Relaxed structures: Pm-3m CsPbBr3(110) on P63/mmc Al5C3N(0001)

2 cells of CsPbBr3(110) on 10 of Al5C3N(0001), with [001] along [1-100]; the film is strained by −0.1% and −2.1% in the plane and +0.9% along its normal. The learned potential PET-MAD placed the film on the substrate, for up to three pairs of terminations. DFT then relaxed up to 6 Å on each side of the interface, with the rest of the substrate held and the rest of the film rigid, and the same atoms of each slab alone.

The interface (100 Al, 30 Br, 60 C, 10 Cs, 20 N and 10 Pb atoms), relaxed in r2SCAN+rVV10:
230
Lattice="0 5.7543 0 -16.6113 0 0 0 0 53.76" pbc="T T F"
N -14.948 2.874 6.663
N -11.626 2.874 6.663
N -8.303 2.874 6.663
N -4.981 2.874 6.663
N -1.659 2.874 6.663
N -16.609 5.751 6.663
N -13.287 5.751 6.663
N -9.965 5.751 6.663
N -6.642 5.751 6.663
N -3.32 5.751 6.663
Al -14.949 0.956 6.802
Al -11.627 0.956 6.802
Al -8.304 0.956 6.802
Al -4.982 0.956 6.802
Al -1.66 0.956 6.802
Al -13.288 3.833 6.802
Al -9.965 3.833 6.802
Al -6.643 3.833 6.802
Al -3.321 3.833 6.802
Al 0.002 3.833 6.802
Al -14.949 2.873 8.693
Al -11.627 2.873 8.693
Al -8.304 2.873 8.693
Al -4.982 2.873 8.693
Al -1.66 2.873 8.693
Al -13.288 5.75 8.693
Al -9.965 5.75 8.693
Al -6.643 5.75 8.693
Al -3.321 5.75 8.693
Al 0.001 5.75 8.693
C -14.948 0.955 9.013
C -11.626 0.955 9.013
C -8.303 0.955 9.013
C -4.981 0.955 9.013
C -1.659 0.955 9.013
C -16.609 3.832 9.013
C -13.287 3.832 9.013
C -9.965 3.832 9.013
C -6.642 3.832 9.013
C -3.32 3.832 9.013
Al -14.95 0.959 10.925
Al -11.628 0.959 10.925
Al -8.305 0.959 10.925
Al -4.983 0.959 10.925
Al -1.661 0.959 10.925
Al -13.289 3.836 10.925
Al -9.966 3.836 10.925
Al -6.644 3.836 10.925
Al -3.322 3.836 10.925
Al 0 3.836 10.925
C -13.289 0 11.915
C -9.967 0 11.915
C -6.644 0 11.915
C -3.322 0 11.915
C 0 0 11.915
C -14.95 2.877 11.915
C -11.628 2.877 11.915
C -8.306 2.877 11.915
C -4.983 2.877 11.915
C -1.661 2.877 11.915
Al -13.289 1.918 12.906
Al -9.967 1.918 12.906
Al -6.644 1.918 12.906
Al -3.322 1.918 12.906
Al 0 1.918 12.906
Al -14.95 4.795 12.906
Al -11.628 4.795 12.906
Al -8.306 4.795 12.906
Al -4.983 4.795 12.906
Al -1.661 4.795 12.906
C -13.289 1.918 14.822
C -9.967 1.918 14.822
C -6.644 1.918 14.822
C -3.322 1.918 14.822
C 0 1.918 14.822
C -14.95 4.795 14.822
C -11.628 4.795 14.822
C -8.306 4.795 14.822
C -4.983 4.795 14.822
C -1.661 4.795 14.822
Al -13.289 0 15.114
Al -9.967 0 15.114
Al -6.644 0 15.114
Al -3.322 0 15.114
Al 0 0 15.114
Al -14.95 2.877 15.114
Al -11.628 2.877 15.114
Al -8.306 2.877 15.114
Al -4.983 2.877 15.114
Al -1.661 2.877 15.114
N -13.289 0 17.104
N -9.967 0 17.104
N -6.644 0 17.104
N -3.322 0 17.104
N 0 0 17.104
Al -13.289 1.918 17.104
Al -9.967 1.918 17.104
Al -6.644 1.918 17.104
Al -3.322 1.918 17.104
Al 0 1.918 17.104
N -14.95 2.877 17.104
N -11.628 2.877 17.104
N -8.306 2.877 17.104
N -4.983 2.877 17.104
N -1.661 2.877 17.104
Al -14.95 4.795 17.104
Al -11.628 4.795 17.104
Al -8.306 4.795 17.104
Al -4.983 4.795 17.104
Al -1.661 4.795 17.104
Al -13.289 0 19.094
Al -9.967 0 19.094
Al -6.644 0 19.094
Al -3.322 0 19.094
Al 0 0 19.094
Al -14.95 2.877 19.094
Al -11.628 2.877 19.094
Al -8.306 2.877 19.094
Al -4.983 2.877 19.094
Al -1.661 2.877 19.094
C -13.289 1.918 19.386
C -9.967 1.918 19.386
C -6.644 1.918 19.386
C -3.322 1.918 19.386
C 0 1.918 19.386
C -14.95 4.795 19.386
C -11.628 4.795 19.386
C -8.306 4.795 19.386
C -4.983 4.795 19.386
C -1.661 4.795 19.386
Al -13.29 1.923 21.299
Al -9.965 1.917 21.301
Al -6.634 1.926 21.302
Al -3.318 1.909 21.314
Al -0.017 1.919 21.303
Al -14.95 4.781 21.3
Al -11.63 4.8 21.301
Al -8.303 4.79 21.3
Al -4.981 4.793 21.307
Al -1.665 4.805 21.306
C -9.972 0 22.293
C -6.642 0.001 22.285
C -0.009 0.001 22.288
C -14.948 2.885 22.282
C -11.629 2.876 22.3
C -8.306 2.884 22.285
C -4.982 2.874 22.305
C -1.664 2.867 22.307
C -13.283 5.75 22.288
C -3.319 5.75 22.32
Al -5.009 0.943 23.318
Al -1.64 0.945 23.343
Al -14.959 0.955 23.259
Al -11.636 0.968 23.291
Al -8.285 0.962 23.277
Al -13.284 3.837 23.299
Al -9.965 3.832 23.287
Al -3.314 3.826 23.304
Al -0.015 3.846 23.295
Al -6.645 3.854 23.305
C -14.936 0.969 25.163
C -11.63 0.967 25.24
C -8.311 0.969 25.192
C -13.288 3.841 25.249
C -9.965 3.844 25.23
C -6.647 3.836 25.234
C -3.319 3.824 25.248
C -0.003 3.832 25.217
C -5.003 0.947 25.261
C -1.645 0.938 25.309
Al -13.298 0.011 25.434
Al -9.96 0.013 25.38
Al -14.96 2.87 25.403
Al -8.304 2.873 25.447
Al -4.992 2.87 25.436
Al -3.337 5.747 25.45
Al -11.622 2.886 25.48
Al -1.65 2.872 25.51
Al -16.555 5.742 25.586
Al -6.679 5.748 25.619
Br -15.881 5.667 28.143
Br -7.161 5.678 28.241
Pb -10.063 5.647 28.776
Pb -2 5.729 28.785
Br -10.519 2.772 29.131
Br -2.005 2.826 29.154
Cs -14.312 2.791 29.423
Cs -5.736 2.802 29.46
Br -12.633 5.662 30.812
Br -4.253 5.682 31.018
Br -8.967 5.658 31.397
Br -0.654 5.696 31.414
Br -14.722 2.799 33.067
Cs -10.57 2.799 33.067
Br -6.417 2.799 33.067
Cs -2.264 2.799 33.067
Pb -14.722 5.676 33.067
Pb -6.417 5.676 33.067
Br -12.646 5.676 35.165
Br -8.493 5.676 35.165
Br -4.34 5.676 35.165
Br -0.188 5.676 35.165
Cs -14.722 2.799 37.262
Br -10.57 2.799 37.262
Cs -6.417 2.799 37.262
Br -2.264 2.799 37.262
Pb -10.57 5.676 37.262
Pb -2.264 5.676 37.262
Br -12.646 5.676 39.359
Br -8.493 5.676 39.359
Br -4.34 5.676 39.359
Br -0.188 5.676 39.359
Br -14.722 2.799 41.456
Cs -10.57 2.799 41.456
Br -6.417 2.799 41.456
Cs -2.264 2.799 41.456
Pb -14.722 5.676 41.456
Pb -6.417 5.676 41.456
Br -8.884 5.675 43.263
Br -0.579 5.675 43.263
Br -12.8 5.673 43.703
Br -4.494 5.673 43.703
Cs -14.728 2.799 45.161
Cs -6.422 2.799 45.161
Br -10.533 2.795 45.332
Br -2.228 2.795 45.332
Pb -10.19 5.673 45.789
Pb -1.884 5.673 45.789
Br -15.99 5.674 47.024
Br -7.684 5.674 47.024

The strained slab of Pm-3m CsPbBr3(110) alone (30 Br, 10 Cs and 10 Pb atoms), relaxed in r2SCAN+rVV10:
50
Lattice="0 5.7543 0 -16.6113 0 0 0 0 33.6" pbc="T T F"
Br -15.956 5.67 7.043
Br -7.648 5.67 7.043
Pb -10.154 5.671 8.277
Pb -1.848 5.671 8.277
Br -10.487 2.793 8.739
Br -2.181 2.793 8.739
Cs -14.694 2.794 8.9
Cs -6.388 2.794 8.9
Br -12.767 5.669 10.342
Br -4.462 5.669 10.342
Br -8.846 5.67 10.806
Br -0.541 5.67 10.807
Br -14.674 2.795 12.601
Cs -10.521 2.795 12.601
Br -6.368 2.795 12.601
Cs -2.215 2.795 12.601
Pb -14.674 5.672 12.601
Pb -6.368 5.672 12.601
Br -12.597 5.672 14.698
Br -8.445 5.672 14.698
Br -4.292 5.672 14.698
Br -0.139 5.672 14.698
Cs -14.674 2.795 16.795
Br -10.521 2.795 16.795
Cs -6.368 2.795 16.795
Br -2.215 2.795 16.795
Pb -10.521 5.672 16.795
Pb -2.215 5.672 16.795
Br -12.597 5.672 18.892
Br -8.445 5.672 18.892
Br -4.292 5.672 18.892
Br -0.139 5.672 18.892
Br -14.674 2.795 20.99
Cs -10.521 2.795 20.99
Br -6.368 2.795 20.99
Cs -2.215 2.795 20.99
Pb -14.674 5.672 20.99
Pb -6.368 5.672 20.99
Br -8.836 5.67 22.796
Br -0.53 5.67 22.796
Br -12.751 5.669 23.236
Br -4.445 5.669 23.236
Cs -14.679 2.794 24.694
Cs -6.374 2.794 24.694
Br -10.485 2.79 24.865
Br -2.179 2.79 24.865
Pb -10.141 5.668 25.322
Pb -1.835 5.668 25.322
Br -15.942 5.669 26.557
Br -7.636 5.669 26.557

The interface (100 Al, 30 Br, 60 C, 10 Cs, 20 N and 10 Pb atoms), relaxed in r2SCAN+rVV10:
230
Lattice="0 5.7543 0 -16.6113 0 0 0 0 53.76" pbc="T T F"
Al -14.951 2.876 6.584
Al -11.629 2.876 6.584
Al -8.306 2.876 6.584
Al -4.984 2.876 6.584
Al -1.662 2.876 6.584
Al -13.29 5.753 6.584
Al -9.967 5.753 6.584
Al -6.645 5.753 6.584
Al -3.323 5.753 6.584
Al -0.001 5.753 6.584
C -13.29 1.917 6.827
C -9.967 1.917 6.827
C -6.645 1.917 6.827
C -3.323 1.917 6.827
C 0 1.917 6.827
C -14.951 4.794 6.827
C -11.628 4.794 6.827
C -8.306 4.794 6.827
C -4.984 4.794 6.827
C -1.662 4.794 6.827
Al -16.608 1.916 8.769
Al -13.286 1.916 8.769
Al -9.963 1.916 8.769
Al -6.641 1.916 8.769
Al -3.319 1.916 8.769
Al -14.947 4.793 8.769
Al -11.624 4.793 8.769
Al -8.302 4.793 8.769
Al -4.98 4.793 8.769
Al -1.658 4.793 8.769
C -14.949 2.875 9.775
C -11.627 2.875 9.775
C -8.305 2.875 9.775
C -4.983 2.875 9.775
C -1.66 2.875 9.775
C -13.288 5.753 9.775
C -9.966 5.753 9.775
C -6.644 5.753 9.775
C -3.321 5.753 9.775
C 0.001 5.753 9.775
Al -14.95 0.958 10.76
Al -11.627 0.958 10.76
Al -8.305 0.958 10.76
Al -4.983 0.958 10.76
Al -1.661 0.958 10.76
Al -13.289 3.835 10.76
Al -9.966 3.835 10.76
Al -6.644 3.835 10.76
Al -3.322 3.835 10.76
Al 0 3.835 10.76
C -14.95 0.959 12.674
C -11.628 0.959 12.674
C -8.306 0.959 12.674
C -4.983 0.959 12.674
C -1.661 0.959 12.674
C -13.289 3.836 12.674
C -9.967 3.836 12.674
C -6.644 3.836 12.674
C -3.322 3.836 12.674
C 0 3.836 12.674
Al -13.289 0 12.966
Al -9.967 0 12.966
Al -6.644 0 12.966
Al -3.322 0 12.966
Al 0 0 12.966
Al -14.95 2.877 12.966
Al -11.628 2.877 12.966
Al -8.306 2.877 12.966
Al -4.983 2.877 12.966
Al -1.661 2.877 12.966
N -13.289 0 14.956
N -9.967 0 14.956
N -6.644 0 14.956
N -3.322 0 14.956
N 0 0 14.956
Al -14.95 0.959 14.956
Al -11.628 0.959 14.956
Al -8.306 0.959 14.956
Al -4.983 0.959 14.956
Al -1.661 0.959 14.956
N -14.95 2.877 14.956
N -11.628 2.877 14.956
N -8.306 2.877 14.956
N -4.983 2.877 14.956
N -1.661 2.877 14.956
Al -13.289 3.836 14.956
Al -9.967 3.836 14.956
Al -6.644 3.836 14.956
Al -3.322 3.836 14.956
Al 0 3.836 14.956
Al -13.289 0 16.946
Al -9.967 0 16.946
Al -6.644 0 16.946
Al -3.322 0 16.946
Al 0 0 16.946
Al -14.95 2.877 16.946
Al -11.628 2.877 16.946
Al -8.306 2.877 16.946
Al -4.983 2.877 16.946
Al -1.661 2.877 16.946
C -14.95 0.959 17.238
C -11.628 0.959 17.238
C -8.306 0.959 17.238
C -4.983 0.959 17.238
C -1.661 0.959 17.238
C -13.289 3.836 17.238
C -9.967 3.836 17.238
C -6.644 3.836 17.238
C -3.322 3.836 17.238
C 0 3.836 17.238
Al -14.95 0.959 19.154
Al -11.628 0.959 19.154
Al -8.306 0.959 19.154
Al -4.983 0.959 19.154
Al -1.661 0.959 19.154
Al -13.289 3.836 19.154
Al -9.967 3.836 19.154
Al -6.644 3.836 19.154
Al -3.322 3.836 19.154
Al 0 3.836 19.154
C -13.289 0 20.145
C -9.967 0 20.145
C -6.644 0 20.145
C -3.322 0 20.145
C 0 0 20.145
C -14.95 2.877 20.145
C -11.628 2.877 20.145
C -8.306 2.877 20.145
C -4.983 2.877 20.145
C -1.661 2.877 20.145
Al -13.288 1.923 21.135
Al -9.956 1.919 21.147
Al -0.009 1.921 21.143
Al -14.956 4.798 21.137
Al -11.62 4.8 21.138
Al -8.302 4.792 21.13
Al -1.666 4.793 21.136
Al -6.647 1.912 21.157
Al -3.321 1.909 21.155
Al -4.984 4.798 21.16
C -14.948 4.799 23.05
C -8.306 4.791 23.026
C -1.661 4.792 23.037
C -13.287 1.925 23.054
C -9.961 1.923 23.061
C -6.647 1.907 23.078
C -3.322 1.902 23.076
C -0.003 1.926 23.053
C -11.625 4.803 23.052
C -4.985 4.793 23.086
Al -13.291 0.008 23.344
Al -11.622 2.88 23.349
Al -14.95 2.881 23.351
Al -8.302 2.904 23.392
Al -4.98 2.865 23.378
Al -1.671 2.896 23.387
Al -9.935 5.749 23.375
Al -6.677 5.731 23.4
Al -3.298 5.732 23.401
Al -0.019 5.749 23.366
Al -16.606 1.921 25.209
Al -9.975 1.92 25.239
Al -6.646 1.909 25.243
Al -14.943 4.804 25.225
Al -11.633 4.808 25.19
Al -4.991 4.787 25.246
N -16.578 0.021 25.349
Al -13.285 1.927 25.252
Al -3.318 1.906 25.28
N -13.286 0.007 25.398
N -9.993 0.013 25.37
N -14.946 2.885 25.402
N -11.63 2.896 25.396
N -8.307 2.858 25.401
N -4.983 2.87 25.424
N -1.658 2.857 25.385
N -6.652 5.746 25.433
Al -8.335 4.787 25.503
Al -1.62 4.785 25.453
N -3.318 5.734 25.45
Br -0.999 4.683 28.091
Br -8.789 4.682 28.167
Pb -11.672 4.644 28.782
Pb -3.688 4.702 28.884
Br -12.071 1.769 29.188
Br -3.778 1.808 29.254
Cs -15.972 1.8 29.396
Cs -7.513 1.801 29.538
Br -14.283 4.666 30.851
Br -5.937 4.677 31.071
Br -10.574 4.647 31.391
Br -2.304 4.676 31.438
Br -16.372 1.79 33.114
Cs -12.22 1.79 33.114
Br -8.067 1.79 33.114
Cs -3.914 1.79 33.114
Pb -16.372 4.667 33.114
Pb -8.067 4.667 33.114
Br -14.296 4.667 35.211
Br -10.143 4.667 35.211
Br -5.99 4.667 35.211
Br -1.837 4.667 35.211
Cs -16.372 1.79 37.309
Br -12.22 1.79 37.309
Cs -8.067 1.79 37.309
Br -3.914 1.79 37.309
Pb -12.22 4.667 37.309
Pb -3.914 4.667 37.309
Br -14.296 4.667 39.406
Br -10.143 4.667 39.406
Br -5.99 4.667 39.406
Br -1.837 4.667 39.406
Br -16.372 1.79 41.503
Cs -12.22 1.79 41.503
Br -8.067 1.79 41.503
Cs -3.914 1.79 41.503
Pb -16.372 4.667 41.503
Pb -8.067 4.667 41.503
Br -10.534 4.665 43.31
Br -2.229 4.665 43.31
Br -14.45 4.664 43.75
Br -6.144 4.664 43.75
Cs -16.378 1.789 45.208
Cs -8.072 1.789 45.208
Br -12.183 1.785 45.379
Br -3.878 1.785 45.379
Pb -11.839 4.663 45.836
Pb -3.534 4.663 45.836
Br -9.334 4.664 47.071
Br -1.029 4.664 47.071
